Relaxed structures from a DFT study of InP (F-43m); under a constant hydrostatic tension of 2 GPa, in tension along [111]

They can include metastable forms, forms that only their symmetry keeps from distorting, and reference structures, such as a clean host or a free molecule. Many lattices were held, and may come from another functional.

The crystal (InP), relaxed in r2SCAN with its tensile strain held at 1% and its other strains free, under a hydrostatic tension of 2 GPa:
{"group": "R3m", "cell": {"a": 4.212, "c": 10.441}, "sites": [["In", "3a", 0, 0, 0.0006], ["P", "3a", 0, 0, 0.2494]]}

The crystal (InP), relaxed in r2SCAN with its tensile strain held at 2.5% and its other strains free, under a hydrostatic tension of 2 GPa:
{"group": "R3m", "cell": {"a": 4.201, "c": 10.596}, "sites": [["In", "3a", 0, 0, 0.0013], ["P", "3a", 0, 0, 0.2487]]}

The crystal (InP), relaxed in r2SCAN with its tensile strain held at 5% and its other strains free, under a hydrostatic tension of 2 GPa:
{"group": "R3m", "cell": {"a": 4.185, "c": 10.854}, "sites": [["In", "3a", 0, 0, 0.0022], ["P", "3a", 0, 0, 0.2478]]}

The crystal (InP), relaxed in r2SCAN with its tensile strain held at 7.5% and its other strains free, under a hydrostatic tension of 2 GPa:
{"group": "R3m", "cell": {"a": 4.172, "c": 11.113}, "sites": [["In", "3a", 0, 0, 0.9973], ["P", "3a", 0, 0, 0.7527]]}

The crystal (InP), relaxed in r2SCAN with its tensile strain held at 10% and its other strains free, under a hydrostatic tension of 2 GPa:
{"group": "R3m", "cell": {"a": 4.162, "c": 11.371}, "sites": [["In", "3a", 0, 0, 0.0027], ["P", "3a", 0, 0, 0.2473]]}

The crystal (InP), relaxed in r2SCAN with its tensile strain held at 12.5% and its other strains free, under a hydrostatic tension of 2 GPa:
{"group": "R3m", "cell": {"a": 4.158, "c": 11.63}, "sites": [["In", "3a", 0, 0, 0.998], ["P", "3a", 0, 0, 0.752]]}

The crystal (InP), relaxed in r2SCAN with its tensile strain held at 17.5% and its other strains free, under a hydrostatic tension of 2 GPa:
{"group": "R3m", "cell": {"a": 4.164, "c": 12.147}, "sites": [["In", "3a", 0, 0, 0.0019], ["P", "3a", 0, 0, 0.7481]]}

The crystal (InP), relaxed in r2SCAN with its tensile strain held at 16.25% and its other strains free, under a hydrostatic tension of 2 GPa:
{"group": "R3m", "cell": {"a": 4.161, "c": 12.017}, "sites": [["In", "3a", 0, 0, 0.0006], ["P", "3a", 0, 0, 0.7494]]}

The crystal (InP), relaxed in r2SCAN with its tensile strain held at 15% and its other strains free, under a hydrostatic tension of 2 GPa:
{"group": "R3m", "cell": {"a": 4.159, "c": 11.888}, "sites": [["In", "3a", 0, 0, 0.0004], ["P", "3a", 0, 0, 0.2496]]}

The crystal (InP), relaxed in PBEsol with its tensile strain held at 1% and its other strains free, under a hydrostatic tension of 2 GPa:
{"group": "R3m", "cell": {"a": 4.193, "c": 10.395}, "sites": [["In", "3a", 0, 0, 0.9994], ["P", "3a", 0, 0, 0.7506]]}

The crystal (InP), relaxed in PBEsol with its tensile strain held at 2.5% and its other strains free, under a hydrostatic tension of 2 GPa:
{"group": "R3m", "cell": {"a": 4.182, "c": 10.55}, "sites": [["In", "3a", 0, 0, 0.0014], ["P", "3a", 0, 0, 0.2486]]}

The crystal (InP), relaxed in PBEsol with its tensile strain held at 5% and its other strains free, under a hydrostatic tension of 2 GPa:
{"group": "R3m", "cell": {"a": 4.164, "c": 10.807}, "sites": [["In", "3a", 0, 0, 0.9976], ["P", "3a", 0, 0, 0.7524]]}

The crystal (InP), relaxed in PBEsol with its tensile strain held at 7.5% and its other strains free, under a hydrostatic tension of 2 GPa:
{"group": "R3m", "cell": {"a": 4.152, "c": 11.064}, "sites": [["In", "3a", 0, 0, 0.9971], ["P", "3a", 0, 0, 0.7529]]}

The crystal (InP), relaxed in PBEsol with its tensile strain held at 10% and its other strains free, under a hydrostatic tension of 2 GPa:
{"group": "R3m", "cell": {"a": 4.141, "c": 11.322}, "sites": [["In", "3a", 0, 0, 0.9969], ["P", "3a", 0, 0, 0.7531]]}

The crystal (InP), relaxed in PBEsol with its tensile strain held at 12.5% and its other strains free, under a hydrostatic tension of 2 GPa:
{"group": "R3m", "cell": {"a": 4.137, "c": 11.579}, "sites": [["In", "3a", 0, 0, 0.0026], ["P", "3a", 0, 0, 0.2474]]}

The crystal (InP), relaxed in PBEsol with its tensile strain held at 17.5% and its other strains free, under a hydrostatic tension of 2 GPa:
{"group": "R3m", "cell": {"a": 4.141, "c": 12.094}, "sites": [["In", "3a", 0, 0, 0.9992], ["P", "3a", 0, 0, 0.2508]]}

The crystal (InP), relaxed in PBEsol with its tensile strain held at 16.25% and its other strains free, under a hydrostatic tension of 2 GPa:
{"group": "R3m", "cell": {"a": 4.138, "c": 11.965}, "sites": [["In", "3a", 0, 0, 0.0003], ["P", "3a", 0, 0, 0.2497]]}

The crystal (InP), relaxed in PBEsol with its tensile strain held at 15% and its other strains free, under a hydrostatic tension of 2 GPa:
{"group": "R3m", "cell": {"a": 4.137, "c": 11.836}, "sites": [["In", "3a", 0, 0, 0.0012], ["P", "3a", 0, 0, 0.2488]]}

The crystal (InP), relaxed in RPBE with its tensile strain held at 1% and its other strains free, under a hydrostatic tension of 2 GPa:
{"group": "R3m", "cell": {"a": 4.306, "c": 10.67}, "sites": [["In", "3a", 0, 0, 0.0004], ["P", "3a", 0, 0, 0.2496]]}

The crystal (InP), relaxed in RPBE with its tensile strain held at 2.5% and its other strains free, under a hydrostatic tension of 2 GPa:
{"group": "R3m", "cell": {"a": 4.297, "c": 10.828}, "sites": [["In", "3a", 0, 0, 0.001], ["P", "3a", 0, 0, 0.249]]}

The crystal (InP), relaxed in RPBE with its tensile strain held at 5% and its other strains free, under a hydrostatic tension of 2 GPa:
{"group": "R3m", "cell": {"a": 4.285, "c": 11.092}, "sites": [["In", "3a", 0, 0, 0.0017], ["P", "3a", 0, 0, 0.2483]]}

The crystal (InP), relaxed in RPBE with its tensile strain held at 7.5% and its other strains free, under a hydrostatic tension of 2 GPa:
{"group": "R3m", "cell": {"a": 4.274, "c": 11.356}, "sites": [["In", "3a", 0, 0, 0.9982], ["P", "3a", 0, 0, 0.7518]]}

The crystal (InP), relaxed in RPBE with its tensile strain held at 10% and its other strains free, under a hydrostatic tension of 2 GPa:
{"group": "R3m", "cell": {"a": 4.269, "c": 11.621}, "sites": [["In", "3a", 0, 0, 0.0013], ["P", "3a", 0, 0, 0.2487]]}

The crystal (InP), relaxed in RPBE with its tensile strain held at 15% and its other strains free, under a hydrostatic tension of 2 GPa:
{"group": "R3m", "cell": {"a": 4.27, "c": 12.149}, "sites": [["In", "3a", 0, 0, 0.9979], ["P", "3a", 0, 0, 0.2521]]}

The crystal (InP), relaxed in RPBE with its tensile strain held at 13.75% and its other strains free, under a hydrostatic tension of 2 GPa:
{"group": "R3m", "cell": {"a": 4.268, "c": 12.017}, "sites": [["In", "3a", 0, 0, 0.0009], ["P", "3a", 0, 0, 0.7491]]}

The crystal (InP), relaxed in RPBE with its tensile strain held at 12.5% and its other strains free, under a hydrostatic tension of 2 GPa:
{"group": "R3m", "cell": {"a": 4.268, "c": 11.885}, "sites": [["In", "3a", 0, 0, 0], ["P", "3a", 0, 0, 0.25]]}

The crystal (InP), relaxed in RPBE with its tensile strain held at 11.25% and its other strains free, under a hydrostatic tension of 2 GPa:
{"group": "R3m", "cell": {"a": 4.268, "c": 11.753}, "sites": [["In", "3a", 0, 0, 0.9993], ["P", "3a", 0, 0, 0.7507]]}
